Relaxed structures: In0.4375Ga0.5625Sb/AlSb on In0.5625Al0.4375Sb(001)

Each layer is strained to the substrate's lattice, and an alloy is one quasirandom cell.

Bulk AlSb, strained in its (001) plane (AlSb), relaxed in r2SCAN+rVV10:
{"group": "I-4m2", "cell": {"a": 4.503, "c": 5.957}, "sites": [["Al", "2a", 0, 0, 0], ["Sb", "2d", 0, 0.5, 0.75]]}

A superlattice of the two layers (24 Al, 14 Ga, 10 In and 48 Sb atoms), relaxed in r2SCAN:
96
Lattice="9.0057 0 0 0 9.0057 0 0 0 36.5142" pbc="T T T"
Ga 4.523 4.52 0.795
In 8.985 4.518 0.826
Ga 4.523 8.986 0.838
In 8.985 8.989 0.834
Sb 2.359 4.579 2.333
Sb 6.664 0.002 2.443
Sb 6.643 4.5 2.404
Sb 2.341 8.919 2.372
In 2.296 2.264 3.935
Ga 6.691 2.271 3.911
Ga 2.306 6.73 3.889
Ga 6.703 6.735 3.892
Sb -0.001 6.672 5.301
Sb 8.89 2.343 5.416
Sb 4.506 6.751 5.433
Sb 4.606 2.25 5.551
Ga 8.963 4.545 6.927
In 8.968 8.974 6.946
Ga 4.532 4.537 6.952
Ga 4.541 8.968 6.954
Sb 2.356 0.003 8.447
Sb 2.254 4.506 8.36
Sb 6.737 4.604 8.473
Sb 6.649 8.903 8.56
In 2.319 2.28 10.086
In 6.698 2.274 10.09
In 2.306 6.732 10.082
Ga 6.692 6.73 10.083
Sb 8.899 6.752 11.544
Sb 0.006 2.252 11.661
Sb 4.605 6.733 11.749
Sb 4.509 2.269 11.865
Ga 4.544 4.538 13.304
In 8.97 4.543 13.265
Ga 4.543 8.968 13.278
In 8.97 8.964 13.26
Sb 2.337 4.614 14.79
Sb 2.341 8.889 14.779
Sb 6.673 4.508 14.909
Sb 6.669 9.002 14.898
In 2.28 2.247 16.323
Ga 6.714 2.251 16.375
Ga 2.289 6.753 16.364
Ga 6.721 6.756 16.383
Sb 0.005 6.76 17.823
Sb 8.922 2.247 17.883
Sb 4.501 6.755 17.898
Sb 4.577 2.25 17.959
Al 8.992 4.517 19.341
Al 8.992 8.993 19.347
Al 4.516 4.517 19.398
Al 4.516 8.991 19.398
Sb 2.239 0.001 20.847
Sb 2.237 4.503 20.846
Sb 6.768 4.521 20.876
Sb 6.767 8.988 20.878
Al 2.245 2.252 22.343
Al 6.762 2.252 22.347
Al 2.244 6.754 22.344
Al 6.762 6.754 22.378
Sb 0.002 2.252 23.844
Sb 4.502 2.252 23.832
Sb 4.495 6.755 23.843
Sb 0.008 6.755 23.855
Al 0.003 0.003 25.336
Al 4.501 0.003 25.332
Al 0.003 4.501 25.335
Al 4.501 4.502 25.332
Sb 2.251 0.002 26.827
Sb 6.756 0.001 26.823
Sb 2.251 4.502 26.825
Sb 6.756 4.504 26.822
Al 2.248 2.253 28.314
Al 6.76 2.253 28.314
Al 2.248 6.754 28.316
Al 6.76 6.754 28.315
Sb 0.003 2.254 29.815
Sb 4.503 2.253 29.788
Sb 0.002 6.753 29.82
Sb 4.504 6.754 29.794
Al 0.004 0.003 31.312
Al 4.502 0.004 31.273
Al 0.004 4.501 31.318
Al 4.503 4.5 31.277
Sb 2.275 0.003 32.788
Sb 6.735 0.01 32.775
Sb 2.277 4.5 32.796
Sb 6.733 4.493 32.783
Al 6.722 6.758 34.247
Al 2.29 2.248 34.292
Al 6.719 2.247 34.288
Al 2.291 6.758 34.28
Sb 0.001 2.248 35.69
Sb 8.992 6.756 35.655
Sb 4.526 6.763 35.814
Sb 4.506 2.241 35.851
